Relaxed structures from a DFT study of these cases:
- a layer of atomic N on the Si-terminated C54-TiSi2(111) surface; axes a < b < c, 4.4 N atoms/nm²
- subsurface interstitial N under the Si-terminated C54-TiSi2(111) surface; axes a < b < c
- inward diffusion of N at the Si-terminated C54-TiSi2(111) surface; axes a < b < c
- outward diffusion of N at the Si-terminated C54-TiSi2(111) surface; axes a < b < c
- the transition state for diffusion of N into the Si-terminated C54-TiSi2(111) surface; axes a < b < c

They can include metastable forms, forms that only their symmetry keeps from distorting, and reference structures, such as a clean host or a free molecule. Many lattices were held, and may come from another functional. Learned potentials proposed many of the starting structures, and made any amorphous part.

A slab (3 N, 36 Si and 18 Ti atoms), relaxed in rev-vdW-DF2 with the first 15 atoms held:
57
Lattice="7.6399 0 0 -3.5942 8.9087 0 0 0 24.4" pbc="T T F"
Si 1.923 2.756 5.5
Si -1.822 5.725 5.5
Si 2.073 8.695 5.5
Si 4.988 2.775 6.434
Si 1.243 5.744 6.434
Si -2.502 8.714 6.434
Ti 3.425 0.784 6.756
Ti -0.319 3.754 6.756
Ti 3.576 6.724 6.756
Ti 6.49 0.804 7.689
Ti 2.746 3.773 7.689
Ti -0.999 6.743 7.689
Si 1.183 1.783 8.011
Si 5.079 4.752 8.011
Si 1.334 7.722 8.011
Si 4.26 1.822 8.929
Si 0.515 4.791 8.929
Si 4.41 7.761 8.93
Si -1.106 2.86 9.21
Si 2.789 5.829 9.21
Si -0.956 8.799 9.209
Si 1.941 2.866 10.15
Si -1.804 5.836 10.15
Si 2.091 8.805 10.149
Ti 0.391 0.858 10.51
Ti 4.287 3.827 10.51
Ti 0.542 6.797 10.51
Ti 3.443 0.909 11.411
Ti -0.301 3.879 11.411
Ti 3.594 6.848 11.41
Si 5.795 1.862 11.749
Si 2.05 4.832 11.749
Si -1.695 7.802 11.749
Si 1.226 1.895 12.684
Si 5.122 4.864 12.684
Si 1.377 7.833 12.684
Si 3.497 2.924 12.971
Si -0.248 5.893 12.972
Si 3.647 8.862 12.971
Si 2.714 0.024 13.871
Si -1.03 2.994 13.87
Si 2.865 5.963 13.871
Ti 5.051 0.975 14.297
Ti 1.306 3.945 14.297
Ti -2.438 6.915 14.298
Ti 0.384 0.993 15.123
Ti 4.28 3.962 15.123
Ti 0.535 6.932 15.124
Si 2.697 1.906 15.561
Si -1.048 4.876 15.561
Si 2.848 7.846 15.562
N 4.354 2.072 16.093
N 0.61 5.041 16.094
N -3.135 8.011 16.094
Si 6.063 2.351 16.375
Si 2.319 5.321 16.375
Si -1.426 8.291 16.376

A slab (3 N, 36 Si and 18 Ti atoms), relaxed in rev-vdW-DF2 with the first 15 atoms held:
57
Lattice="7.6399 0 0 -3.5942 8.9087 0 0 0 24.4" pbc="T T F"
Si 1.923 2.756 5.5
Si -1.822 5.725 5.5
Si 2.073 8.695 5.5
Si 4.988 2.775 6.434
Si 1.243 5.744 6.434
Si -2.502 8.714 6.434
Ti 3.425 0.784 6.756
Ti -0.319 3.754 6.756
Ti 3.576 6.724 6.756
Ti 6.49 0.804 7.689
Ti 2.746 3.773 7.689
Ti -0.999 6.743 7.689
Si 1.183 1.783 8.011
Si 5.079 4.752 8.011
Si 1.334 7.722 8.011
Si 4.257 1.824 8.931
Si 0.513 4.795 8.931
Si 4.41 7.756 8.927
Si -1.11 2.863 9.205
Si 2.792 5.825 9.217
Si -0.956 8.797 9.209
Si 1.936 2.875 10.154
Si -1.809 5.834 10.154
Si 2.102 8.789 10.152
Ti 0.39 0.858 10.495
Ti 4.28 3.827 10.515
Ti 0.531 6.807 10.509
Ti 3.447 0.896 11.41
Ti -0.304 3.872 11.411
Ti 3.588 6.843 11.425
Si 5.792 1.851 11.725
Si 2.043 4.843 11.744
Si -1.706 7.802 11.748
Si 1.218 1.874 12.678
Si 5.099 4.886 12.68
Si 1.377 7.827 12.701
Si 3.504 2.923 12.955
Si -0.264 5.91 12.967
Si 3.659 8.851 12.995
Si -1.057 2.966 13.835
Si 2.687 0.009 13.883
Si 2.855 5.909 13.973
Ti 1.224 3.966 14.22
Ti 5.045 0.998 14.263
Ti -2.456 6.881 14.301
Ti 0.489 1.093 15.111
Ti 4.195 3.838 15.185
Ti 0.573 6.874 15.155
Si 2.912 7.974 15.372
Si -1.129 4.831 15.52
N 1.931 2.729 15.798
Si 3.002 1.345 15.917
N 0.541 5.035 16.068
N 4.543 2.011 16.203
Si 6.227 2.33 16.341
Si -1.425 8.134 16.295
Si 2.011 4.288 16.702

A slab (3 N, 36 Si and 18 Ti atoms), relaxed in rev-vdW-DF2 with the first 15 atoms held:
57
Lattice="7.6399 0 0 -3.5942 8.9087 0 0 0 24.4" pbc="T T F"
Si 1.923 2.756 5.5
Si -1.822 5.725 5.5
Si 2.073 8.695 5.5
Si 4.988 2.775 6.434
Si 1.243 5.744 6.434
Si -2.502 8.714 6.434
Ti 3.425 0.784 6.756
Ti -0.319 3.754 6.756
Ti 3.576 6.724 6.756
Ti 6.49 0.804 7.689
Ti 2.746 3.773 7.689
Ti -0.999 6.743 7.689
Si 1.183 1.783 8.011
Si 5.079 4.752 8.011
Si 1.334 7.722 8.011
Si 4.264 1.822 8.926
Si 0.517 4.792 8.933
Si 4.41 7.768 8.924
Si -1.104 2.859 9.211
Si 2.792 5.83 9.21
Si -0.95 8.804 9.203
Si -1.796 5.821 10.14
Si 1.949 2.854 10.152
Si 2.091 8.803 10.153
Ti 0.382 0.862 10.511
Ti 4.287 3.823 10.507
Ti 0.54 6.805 10.512
Ti 3.44 0.906 11.421
Ti -0.29 3.848 11.426
Ti 3.582 6.848 11.409
Si 5.776 1.864 11.744
Si 2.055 4.813 11.741
Si -1.71 7.79 11.693
Si 5.126 4.889 12.64
Si 1.235 1.874 12.712
Si 1.351 7.85 12.696
Si -0.194 5.894 12.912
Si 3.524 2.958 12.999
Si 3.622 8.877 12.974
Si 2.87 5.937 13.844
Si -0.928 8.901 13.779
Si -0.977 2.928 13.873
Ti 4.997 0.999 14.307
Ti 1.358 3.932 14.277
Ti -2.493 6.931 14.252
Ti 0.375 0.901 15.173
Ti 4.519 4.132 15.172
Ti 0.363 6.718 15.203
Si 2.745 2.054 15.496
N -1.658 5.662 15.491
Si 2.773 7.838 15.489
Si -0.673 4.284 15.886
N 4.379 2.201 16.105
Si -1.189 8.534 16.125
N 0.854 4.938 16.263
Si 2.512 5.424 16.343
Si 6.079 2.11 16.493

A slab (3 N, 36 Si and 18 Ti atoms), relaxed in rev-vdW-DF2 with the first 15 atoms held:
57
Lattice="7.6399 0 0 -3.5942 8.9087 0 0 0 24.4" pbc="T T F"
Si 1.923 2.756 5.5
Si -1.822 5.725 5.5
Si 2.073 8.695 5.5
Si 4.988 2.775 6.434
Si 1.243 5.744 6.434
Si -2.502 8.714 6.434
Ti 3.425 0.784 6.756
Ti -0.319 3.754 6.756
Ti 3.576 6.724 6.756
Ti 6.49 0.804 7.689
Ti 2.746 3.773 7.689
Ti -0.999 6.743 7.689
Si 1.183 1.783 8.011
Si 5.079 4.752 8.011
Si 1.334 7.722 8.011
Si 4.261 1.823 8.93
Si 0.512 4.787 8.933
Si 4.409 7.764 8.926
Si -1.102 2.854 9.226
Si 2.783 5.824 9.207
Si -0.954 8.8 9.206
Si 1.937 2.868 10.149
Si -1.798 5.826 10.136
Si 2.093 8.817 10.151
Ti 0.394 0.854 10.514
Ti 4.285 3.818 10.512
Ti 0.539 6.806 10.499
Ti 3.437 0.928 11.41
Ti -0.302 3.864 11.447
Ti 3.58 6.86 11.391
Si 2.037 4.838 11.735
Si -1.689 7.795 11.722
Si 5.812 1.836 11.824
Si 5.055 4.978 12.62
Si 1.232 1.875 12.708
Si 1.398 7.872 12.685
Si -0.247 5.925 12.943
Si 3.503 2.958 12.973
Si 3.679 8.838 12.971
Si 2.843 5.966 13.843
Si -0.8 8.898 13.798
Si -1.208 3.276 13.86
Ti -2.423 6.924 14.258
Ti 5.148 1.051 14.417
Ti 1.28 3.912 14.351
Ti 4.242 4.097 15.131
Ti 0.609 6.908 15.088
Ti 0.524 0.778 15.179
N -0.776 2.18 15.24
Si 2.778 1.962 15.511
Si 2.943 7.733 15.504
Si -1.155 5.071 15.713
N 0.585 5.02 16.05
N 4.402 2.221 16.084
Si -1.075 8.369 16.155
Si 2.287 5.364 16.417
Si 5.982 2.63 16.822

A slab (3 N, 36 Si and 18 Ti atoms), relaxed in rev-vdW-DF2 with the first 15 atoms held:
57
Lattice="7.6399 0 0 -3.5942 8.9087 0 0 0 24.4" pbc="T T F"
Si 1.923 2.756 5.5
Si -1.822 5.725 5.5
Si 2.073 8.695 5.5
Si 4.988 2.775 6.434
Si 1.243 5.744 6.434
Si -2.502 8.714 6.434
Ti 3.425 0.784 6.756
Ti -0.319 3.754 6.756
Ti 3.576 6.724 6.756
Ti 6.49 0.804 7.689
Ti 2.746 3.773 7.689
Ti -0.999 6.743 7.689
Si 1.183 1.783 8.011
Si 5.079 4.752 8.011
Si 1.334 7.722 8.011
Si 4.261 1.827 8.929
Si 0.515 4.792 8.929
Si 4.409 7.768 8.929
Si -1.104 2.857 9.211
Si 2.789 5.834 9.211
Si -0.954 8.801 9.211
Si 1.957 2.84 10.136
Si -1.804 5.833 10.147
Si 2.096 8.808 10.148
Ti 0.389 0.858 10.51
Ti 4.289 3.835 10.513
Ti 0.532 6.807 10.503
Ti 3.455 0.905 11.418
Ti -0.305 3.868 11.415
Ti 3.583 6.86 11.449
Si 2.028 4.809 11.641
Si -1.701 7.785 11.746
Si 5.803 1.851 11.753
Si 1.227 1.888 12.685
Si 5.139 4.899 12.685
Si 1.39 7.846 12.677
Si 3.502 2.942 12.962
Si -0.234 5.91 12.967
Si 3.657 8.885 13.057
Si 2.83 5.854 13.725
Si 2.678 0.031 13.784
Si -1.005 2.995 13.878
Ti 5.001 1.027 14.28
Ti 1.328 3.911 14.278
Ti -2.468 6.908 14.341
Ti 4.356 4.012 15.113
Ti 0.708 6.967 15.097
Ti 0.49 1.095 15.187
N 2.979 6.586 15.429
Si 2.784 2.021 15.585
Si -0.975 4.921 15.554
Si 2.887 8.344 15.714
N 0.711 5.107 16.021
N 4.451 2.137 16.093
Si -1.151 8.439 16.091
Si 6.162 2.416 16.35
Si 2.414 5.077 16.477

A slab (3 N, 36 Si and 18 Ti atoms), relaxed in rev-vdW-DF2 with the first 15 atoms held:
57
Lattice="7.6399 0 0 -3.5942 8.9087 0 0 0 24.4" pbc="T T F"
Si 1.923 2.756 5.5
Si -1.822 5.725 5.5
Si 2.073 8.695 5.5
Si 4.988 2.775 6.434
Si 1.243 5.744 6.434
Si -2.502 8.714 6.434
Ti 3.425 0.784 6.756
Ti -0.319 3.754 6.756
Ti 3.576 6.724 6.756
Ti 6.49 0.804 7.689
Ti 2.746 3.773 7.689
Ti -0.999 6.743 7.689
Si 1.183 1.783 8.011
Si 5.079 4.752 8.011
Si 1.334 7.722 8.011
Si 4.26 1.824 8.929
Si 0.515 4.788 8.928
Si 4.412 7.77 8.928
Si -1.101 2.855 9.21
Si 2.79 5.827 9.21
Si -0.951 8.804 9.212
Si -1.798 5.808 10.13
Si 1.946 2.859 10.159
Si 2.096 8.81 10.154
Ti 0.395 0.865 10.525
Ti 4.283 3.819 10.51
Ti 0.537 6.802 10.494
Ti 3.436 0.919 11.442
Ti -0.295 3.864 11.42
Ti 3.583 6.844 11.41
Si 5.793 1.866 11.744
Si 2.04 4.831 11.734
Si -1.694 7.753 11.673
Si 1.218 1.916 12.742
Si 5.136 4.859 12.651
Si 1.362 7.861 12.658
Si -0.236 5.915 12.943
Si 3.505 2.942 13.017
Si 3.644 8.86 12.983
Si 2.507 0 13.77
Si 2.853 5.986 13.824
Si -0.976 3.006 13.894
Ti -2.438 6.844 14.223
Ti 5.049 0.983 14.314
Ti 1.339 3.993 14.335
Ti 4.298 4.076 15.149
Ti 0.513 7.089 15.09
Ti 0.359 0.963 15.203
N 3.551 0.181 15.366
Si 2.983 7.796 15.494
Si -0.995 4.918 15.572
Si 2.841 1.873 15.795
N 0.645 5.16 16.102
N 4.423 2.412 16.313
Si 2.343 5.484 16.345
Si -1.538 8.272 16.286
Si 6.159 2.503 16.398

A slab (3 N, 36 Si and 18 Ti atoms), relaxed in rev-vdW-DF2 with the first 15 atoms held:
57
Lattice="7.6399 0 0 -3.5942 8.9087 0 0 0 24.4" pbc="T T F"
Si 1.923 2.756 5.5
Si -1.822 5.725 5.5
Si 2.073 8.695 5.5
Si 4.988 2.775 6.434
Si 1.243 5.744 6.434
Si -2.502 8.714 6.434
Ti 3.425 0.784 6.756
Ti -0.319 3.754 6.756
Ti 3.576 6.724 6.756
Ti 6.49 0.804 7.689
Ti 2.746 3.773 7.689
Ti -0.999 6.743 7.689
Si 1.183 1.783 8.011
Si 5.079 4.752 8.011
Si 1.334 7.722 8.011
Si 4.268 1.823 8.92
Si 0.522 4.805 8.923
Si 4.401 7.751 8.93
Si -1.084 2.864 9.232
Si 2.799 5.819 9.232
Si -0.984 8.79 9.151
Si 1.929 2.907 10.15
Si -1.815 5.838 10.149
Si 2.106 8.818 10.145
Ti 0.407 0.853 10.519
Ti 0.537 6.815 10.511
Ti 4.326 3.775 10.632
Ti 3.363 0.856 11.348
Ti -0.244 3.988 11.434
Ti 3.6 6.879 11.424
Si 6.144 1.918 11.831
Si 2.077 4.872 11.757
Si -1.716 7.765 11.762
N 4.461 2.15 12.245
Si 1.233 1.948 12.748
Si 5.204 5.01 12.741
Si 1.407 7.857 12.698
Si -0.19 5.956 13.027
Si 3.653 8.902 13.015
Si 3.446 3.295 13.104
Si 2.688 0.06 13.809
Si 2.898 6.074 13.907
Si -0.941 3.137 13.978
Ti 4.998 1.15 14.163
Ti -2.405 6.995 14.329
Ti 1.352 4.06 14.354
Ti 0.595 7.023 15.136
Ti 0.442 0.998 15.207
Ti 4.371 4.151 15.243
Si 2.791 2.047 15.486
Si 2.872 8 15.531
Si -0.989 5.017 15.671
N 4.425 2.182 16.092
N 0.675 5.165 16.168
Si -1.193 8.496 16.173
Si 6.126 2.357 16.365
Si 2.379 5.534 16.407

A slab (3 N, 36 Si and 18 Ti atoms), relaxed in rev-vdW-DF2 with the first 15 atoms held:
57
Lattice="7.6399 0 0 -3.5942 8.9087 0 0 0 24.4" pbc="T T F"
Si 1.923 2.756 5.5
Si -1.822 5.725 5.5
Si 2.073 8.695 5.5
Si 4.988 2.775 6.434
Si 1.243 5.744 6.434
Si -2.502 8.714 6.434
Ti 3.425 0.784 6.756
Ti -0.319 3.754 6.756
Ti 3.576 6.724 6.756
Ti 6.49 0.804 7.689
Ti 2.746 3.773 7.689
Ti -0.999 6.743 7.689
Si 1.183 1.783 8.011
Si 5.079 4.752 8.011
Si 1.334 7.722 8.011
Si 4.265 1.843 8.916
Si 0.516 4.802 8.934
Si 4.415 7.762 8.928
Si -1.083 2.888 9.165
Si 2.794 5.816 9.223
Si -0.945 8.811 9.232
Si 2.134 8.759 10.077
Si 1.942 2.863 10.17
Si -1.825 5.822 10.153
Ti 0.405 0.864 10.495
Ti 0.518 6.801 10.515
Ti 4.275 3.808 10.556
Ti 3.564 6.856 11.424
Ti 3.475 0.911 11.492
Si 5.839 1.854 11.521
Ti -0.34 3.859 11.452
Si -1.704 7.763 11.747
Si 2.012 4.835 11.768
Si 1.139 1.953 12.748
Si 5.068 4.882 12.716
Si 1.305 7.796 12.713
N 5.457 0.649 12.836
Si 7.301 0.01 12.96
Si -0.345 5.87 12.993
Si 3.426 2.992 13.054
Si 2.558 0.034 13.794
Si 2.807 6.046 13.867
Si -1.042 3.039 13.984
Ti -2.495 6.935 14.314
Ti 1.282 4.037 14.355
Ti 4.827 0.917 14.685
Ti 0.52 6.997 15.091
Ti 0.346 0.996 15.247
Ti 4.249 4.092 15.192
Si -1.054 4.952 15.588
Si 2.863 7.871 15.581
Si 2.61 2.155 15.694
N 0.602 5.136 16.133
Si -1.176 8.546 16.119
N 4.294 2.294 16.247
Si 2.303 5.505 16.391
Si 6.044 2.517 16.476

A slab (3 N, 36 Si and 18 Ti atoms), relaxed in rev-vdW-DF2 with the first 15 atoms held:
57
Lattice="7.6399 0 0 -3.5942 8.9087 0 0 0 24.4" pbc="T T F"
Si 1.923 2.756 5.5
Si -1.822 5.725 5.5
Si 2.073 8.695 5.5
Si 4.988 2.775 6.434
Si 1.243 5.744 6.434
Si -2.502 8.714 6.434
Ti 3.425 0.784 6.756
Ti -0.319 3.754 6.756
Ti 3.576 6.724 6.756
Ti 6.49 0.804 7.689
Ti 2.746 3.773 7.689
Ti -0.999 6.743 7.689
Si 1.183 1.783 8.011
Si 5.079 4.752 8.011
Si 1.334 7.722 8.011
Si 4.253 1.827 8.932
Si 0.526 4.753 8.893
Si 4.391 7.796 8.94
Si -1.095 2.888 9.216
Si 2.796 5.818 9.213
Si -0.981 8.829 9.193
Si 5.794 0.208 10.077
Si -1.878 5.84 10.142
Si 1.99 2.883 10.159
Ti 0.458 6.704 10.465
Ti 0.466 0.915 10.562
Ti 4.315 3.823 10.55
N 1.483 8.084 11.297
Ti 3.541 0.882 11.439
Ti -0.259 3.927 11.432
Ti 3.531 6.951 11.434
Si 2.112 4.814 11.782
Si -1.701 7.779 11.788
Si 5.881 1.956 11.867
Si 5.154 4.92 12.716
Si 1.29 1.962 12.755
Si 3.57 2.953 13.031
Si -0.224 5.898 13.027
Si 1.597 7.883 13.025
Si 7.374 0.052 13.081
Si 2.751 0.062 13.811
Si 2.932 5.985 13.895
Si -0.921 3.032 13.975
Ti -2.371 6.941 14.341
Ti 5.091 1.065 14.444
Ti 1.389 3.995 14.383
Ti 0.638 6.943 15.128
Ti 4.357 4.069 15.19
Ti 0.471 0.999 15.268
Si 2.789 2.054 15.625
Si -0.966 4.949 15.643
Si 2.971 7.86 15.584
Si -1.08 8.48 16.135
N 4.448 2.213 16.196
N 0.698 5.087 16.171
Si 6.166 2.447 16.473
Si 2.4 5.439 16.451

A slab (3 N, 36 Si and 18 Ti atoms), relaxed in rev-vdW-DF2 with the first 15 atoms held:
57
Lattice="7.6399 0 0 -3.5942 8.9087 0 0 0 24.4" pbc="T T F"
Si 1.923 2.756 5.5
Si -1.822 5.725 5.5
Si 2.073 8.695 5.5
Si 4.988 2.775 6.434
Si 1.243 5.744 6.434
Si -2.502 8.714 6.434
Ti 3.425 0.784 6.756
Ti -0.319 3.754 6.756
Ti 3.576 6.724 6.756
Ti 6.49 0.804 7.689
Ti 2.746 3.773 7.689
Ti -0.999 6.743 7.689
Si 1.183 1.783 8.011
Si 5.079 4.752 8.011
Si 1.334 7.722 8.011
Si 4.256 1.826 8.921
Si 0.513 4.79 8.93
Si 4.412 7.765 8.921
Si -1.101 2.861 9.206
Si 2.803 5.848 9.191
Si -0.958 8.807 9.21
Si -1.788 5.846 10.135
Si 1.946 2.847 10.182
Si 2.071 8.801 10.151
Ti 0.362 0.841 10.513
Ti 4.322 3.832 10.476
Ti 0.552 6.788 10.54
Ti 3.393 0.948 11.427
Ti -0.307 3.871 11.42
Ti 3.579 6.884 11.423
Si 2.1 4.807 11.638
Si 5.802 1.838 11.72
Si -1.71 7.8 11.737
Si 5.18 4.965 12.621
Si 1.131 1.877 12.734
Si 1.346 7.839 12.708
Si 3.699 2.949 12.881
Si -0.244 5.879 12.987
Si 3.594 8.875 13.037
N 2.587 4.34 13.399
Si 2.598 0.061 13.788
Si -1.112 2.968 13.891
Si 2.801 6.098 13.995
Ti -2.481 6.936 14.296
Ti 4.896 1.001 14.363
Ti 1.103 3.921 14.599
Ti 4.127 4.063 15.08
Ti 0.497 6.946 15.125
Ti 0.32 0.99 15.217
Si 2.661 2 15.644
Si -1.204 5.004 15.666
Si 2.776 8 15.661
Si -1.233 8.488 16.12
N 4.31 2.221 16.182
N 0.478 5.124 16.206
Si 6.021 2.456 16.363
Si 2.232 5.509 16.492

A slab (3 N, 36 Si and 18 Ti atoms), relaxed in rev-vdW-DF2 with the first 15 atoms held:
57
Lattice="7.6399 0 0 -3.5942 8.9087 0 0 0 24.4" pbc="T T F"
Si 1.923 2.756 5.5
Si -1.822 5.725 5.5
Si 2.073 8.695 5.5
Si 4.988 2.775 6.434
Si 1.243 5.744 6.434
Si -2.502 8.714 6.434
Ti 3.425 0.784 6.756
Ti -0.319 3.754 6.756
Ti 3.576 6.724 6.756
Ti 6.49 0.804 7.689
Ti 2.746 3.773 7.689
Ti -0.999 6.743 7.689
Si 1.183 1.783 8.011
Si 5.079 4.752 8.011
Si 1.334 7.722 8.011
Si 4.263 1.819 8.93
Si 0.513 4.794 8.928
Si 4.407 7.763 8.932
Si -1.101 2.862 9.21
Si 2.789 5.826 9.214
Si -0.963 8.799 9.205
Si 2.097 8.803 10.149
Si 1.936 2.864 10.152
Si -1.808 5.834 10.157
Ti 0.389 0.86 10.509
Ti 4.282 3.818 10.514
Ti 0.53 6.807 10.504
Ti 3.448 0.92 11.383
Ti -0.293 3.87 11.421
Ti 3.595 6.836 11.419
Si 5.793 1.855 11.744
Si 2.043 4.834 11.74
Si -1.684 7.814 11.783
Si 1.198 1.891 12.693
Si 5.129 4.85 12.675
Si 1.34 7.863 12.669
Si 3.496 2.928 12.974
Si -0.254 5.904 12.964
Si 3.64 8.848 12.993
Si 2.68 0.148 13.859
Si -0.975 2.921 13.89
Si 2.837 5.962 13.858
Ti 5.018 1.005 14.246
Ti -2.472 6.872 14.246
Ti 1.289 3.997 14.293
Ti 4.295 3.987 15.142
Ti 0.43 6.983 15.134
Ti 0.49 0.799 15.205
N -1.342 8.049 15.433
Si 2.722 2.032 15.544
Si -0.994 4.748 15.55
Si 2.79 7.854 15.521
N 4.385 2.05 16.095
N 0.626 5.102 16.107
Si 6.11 2.264 16.348
Si 2.338 5.423 16.365
Si -1.604 8.687 17.066

A slab (3 N, 36 Si and 18 Ti atoms), relaxed in rev-vdW-DF2 with the first 15 atoms held:
57
Lattice="7.6399 0 0 -3.5942 8.9087 0 0 0 24.4" pbc="T T F"
Si 1.923 2.756 5.5
Si -1.822 5.725 5.5
Si 2.073 8.695 5.5
Si 4.988 2.775 6.434
Si 1.243 5.744 6.434
Si -2.502 8.714 6.434
Ti 3.425 0.784 6.756
Ti -0.319 3.754 6.756
Ti 3.576 6.724 6.756
Ti 6.49 0.804 7.689
Ti 2.746 3.773 7.689
Ti -0.999 6.743 7.689
Si 1.183 1.783 8.011
Si 5.079 4.752 8.011
Si 1.334 7.722 8.011
Si 4.259 1.825 8.925
Si 0.513 4.789 8.932
Si 4.41 7.766 8.931
Si -1.109 2.856 9.212
Si 2.787 5.827 9.216
Si -0.953 8.797 9.211
Si 1.944 2.863 10.143
Si -1.8 5.823 10.145
Si 2.09 8.81 10.154
Ti 0.384 0.866 10.513
Ti 4.287 3.824 10.507
Ti 0.541 6.802 10.504
Ti 3.443 0.916 11.414
Ti -0.309 3.861 11.414
Ti 3.591 6.851 11.421
Si 2.043 4.828 11.735
Si -1.696 7.787 11.721
Si 5.787 1.866 11.77
Si 1.23 1.913 12.685
Si 5.13 4.869 12.689
Si 1.393 7.847 12.707
Si -0.248 5.879 12.946
Si 3.504 2.931 12.989
Si 3.65 8.878 12.961
Si 2.704 0.004 13.758
Si 2.87 5.908 13.82
Si -1.032 2.995 13.901
Ti 1.305 3.952 14.3
Ti -2.456 6.928 14.28
Ti 5.034 0.991 14.46
Ti 0.413 0.907 15.137
Ti 4.306 3.982 15.135
Ti 0.558 6.88 15.076
Si 2.621 2.049 15.565
Si -1.043 4.879 15.636
Si 2.858 7.816 15.559
N 0.627 5.045 16.116
Si -1.138 8.449 16.075
N 6.395 0.616 16.171
N 4.229 2.193 16.193
Si 2.337 5.369 16.386
Si 5.757 2.068 17.059

A slab (3 N, 36 Si and 18 Ti atoms), relaxed in rev-vdW-DF2 with the first 15 atoms held:
57
Lattice="7.6399 0 0 -3.5942 8.9087 0 0 0 24.4" pbc="T T F"
Si 1.923 2.756 5.5
Si -1.822 5.725 5.5
Si 2.073 8.695 5.5
Si 4.988 2.775 6.434
Si 1.243 5.744 6.434
Si -2.502 8.714 6.434
Ti 3.425 0.784 6.756
Ti -0.319 3.754 6.756
Ti 3.576 6.724 6.756
Ti 6.49 0.804 7.689
Ti 2.746 3.773 7.689
Ti -0.999 6.743 7.689
Si 1.183 1.783 8.011
Si 5.079 4.752 8.011
Si 1.334 7.722 8.011
Si 4.259 1.83 8.921
Si 0.513 4.787 8.93
Si 4.416 7.765 8.934
Si -1.098 2.861 9.215
Si 2.785 5.83 9.205
Si -0.951 8.806 9.208
Si 1.941 2.853 10.144
Si -1.796 5.823 10.143
Si 2.096 8.807 10.144
Ti 0.39 0.863 10.524
Ti 4.279 3.823 10.506
Ti 0.541 6.803 10.507
Ti 3.436 0.919 11.417
Ti -0.299 3.867 11.433
Ti 3.6 6.83 11.402
Si 5.785 1.862 11.736
Si 2.039 4.833 11.704
Si -1.682 7.77 11.737
Si 1.379 7.864 12.647
Si 1.2 1.913 12.698
Si 5.161 4.855 12.662
Si 3.712 8.857 12.924
Si 3.484 2.955 12.957
Si -0.215 5.932 12.989
Si 2.672 0.024 13.81
Si 2.87 5.907 13.776
Si -1.024 2.951 13.922
Ti -2.4 6.869 14.219
Ti 1.303 3.958 14.327
Ti 4.983 0.998 14.357
Ti 4.26 3.999 15.118
Ti 0.152 0.747 15.244
Ti 0.8 7.081 15.171
Si -1.058 4.94 15.522
N 2.305 8.593 15.501
Si 2.63 1.946 15.55
Si 3.311 7.192 15.801
N 4.307 2.156 16.093
N 0.587 5.124 16.062
Si -1.254 8.37 16.135
Si 5.997 2.481 16.462
Si 2.247 5.119 16.603

A slab (3 N, 36 Si and 18 Ti atoms), relaxed in rev-vdW-DF2 with the first 15 atoms held:
57
Lattice="7.6399 0 0 -3.5942 8.9087 0 0 0 24.4" pbc="T T F"
Si 1.923 2.756 5.5
Si -1.822 5.725 5.5
Si 2.073 8.695 5.5
Si 4.988 2.775 6.434
Si 1.243 5.744 6.434
Si -2.502 8.714 6.434
Ti 3.425 0.784 6.756
Ti -0.319 3.754 6.756
Ti 3.576 6.724 6.756
Ti 6.49 0.804 7.689
Ti 2.746 3.773 7.689
Ti -0.999 6.743 7.689
Si 1.183 1.783 8.011
Si 5.079 4.752 8.011
Si 1.334 7.722 8.011
Si 4.258 1.822 8.926
Si 0.517 4.788 8.933
Si 4.406 7.768 8.931
Si -1.107 2.85 9.21
Si 2.791 5.824 9.226
Si -0.961 8.806 9.2
Si -1.793 5.809 10.136
Si 1.938 2.87 10.153
Si 2.098 8.814 10.151
Ti 0.385 0.862 10.528
Ti 4.291 3.815 10.513
Ti 0.543 6.815 10.49
Ti 3.434 0.926 11.4
Ti -0.3 3.83 11.412
Ti 3.595 6.867 11.432
Si -1.69 7.776 11.701
Si 5.776 1.849 11.768
Si 2.062 4.843 11.762
Si 1.18 1.902 12.727
Si 5.131 4.887 12.669
Si 1.393 7.86 12.674
Si -0.248 5.86 12.861
Si 3.494 2.941 12.985
Si 3.651 8.822 13.119
Si 2.602 0.069 13.675
Si -1.005 2.943 13.915
Si 2.887 6.049 13.874
Ti 1.328 3.977 14.295
Ti -2.293 6.891 14.331
Ti 4.924 0.982 14.409
Ti 0.578 6.843 14.967
Ti 4.308 4.086 15.099
Ti 0.381 0.912 15.298
Si 2.676 2.17 15.633
Si -0.993 4.855 15.63
N 0.692 5.088 16.067
Si 2.612 8.081 16.108
N 0.854 8.483 16.081
Si -0.952 8.557 16.054
N 4.352 2.313 16.15
Si 2.426 5.491 16.312
Si 6.084 2.414 16.418

A slab (3 N, 36 Si and 18 Ti atoms), relaxed in rev-vdW-DF2 with the first 15 atoms held:
57
Lattice="7.6399 0 0 -3.5942 8.9087 0 0 0 24.4" pbc="T T F"
Si 1.923 2.756 5.5
Si -1.822 5.725 5.5
Si 2.073 8.695 5.5
Si 4.988 2.775 6.434
Si 1.243 5.744 6.434
Si -2.502 8.714 6.434
Ti 3.425 0.784 6.756
Ti -0.319 3.754 6.756
Ti 3.576 6.724 6.756
Ti 6.49 0.804 7.689
Ti 2.746 3.773 7.689
Ti -0.999 6.743 7.689
Si 1.183 1.783 8.011
Si 5.079 4.752 8.011
Si 1.334 7.722 8.011
Si 4.259 1.825 8.927
Si 0.519 4.788 8.929
Si 4.405 7.767 8.928
Si -1.104 2.861 9.21
Si 2.79 5.827 9.211
Si -0.957 8.806 9.207
Si 1.936 2.866 10.149
Si -1.797 5.821 10.139
Si 2.093 8.808 10.149
Ti 0.383 0.858 10.518
Ti 4.282 3.825 10.507
Ti 0.539 6.804 10.496
Ti 3.431 0.914 11.415
Ti -0.298 3.867 11.417
Ti 3.595 6.85 11.41
Si 2.047 4.837 11.73
Si -1.709 7.789 11.708
Si 5.787 1.847 11.756
Si 1.205 1.913 12.687
Si 5.133 4.882 12.662
Si 1.394 7.851 12.673
Si -0.231 5.903 12.943
Si 3.501 2.944 12.977
Si 3.652 8.886 13.018
Si -0.864 8.86 13.746
Si 2.874 5.946 13.849
Si -1.042 2.984 13.868
Ti 4.983 0.986 14.312
Ti 1.3 3.96 14.288
Ti -2.427 6.892 14.28
Ti 4.292 4.044 15.133
Ti 0.599 6.911 15.087
Ti 0.336 0.996 15.431
Si 2.739 1.985 15.467
Si -1.034 4.948 15.526
Si 2.913 7.77 15.464
N 4.344 2.107 16.139
N 0.622 5.019 16.08
Si -1.143 8.441 16.079
Si 5.965 2.583 16.391
Si 2.323 5.361 16.378
N -0.396 1.684 16.963
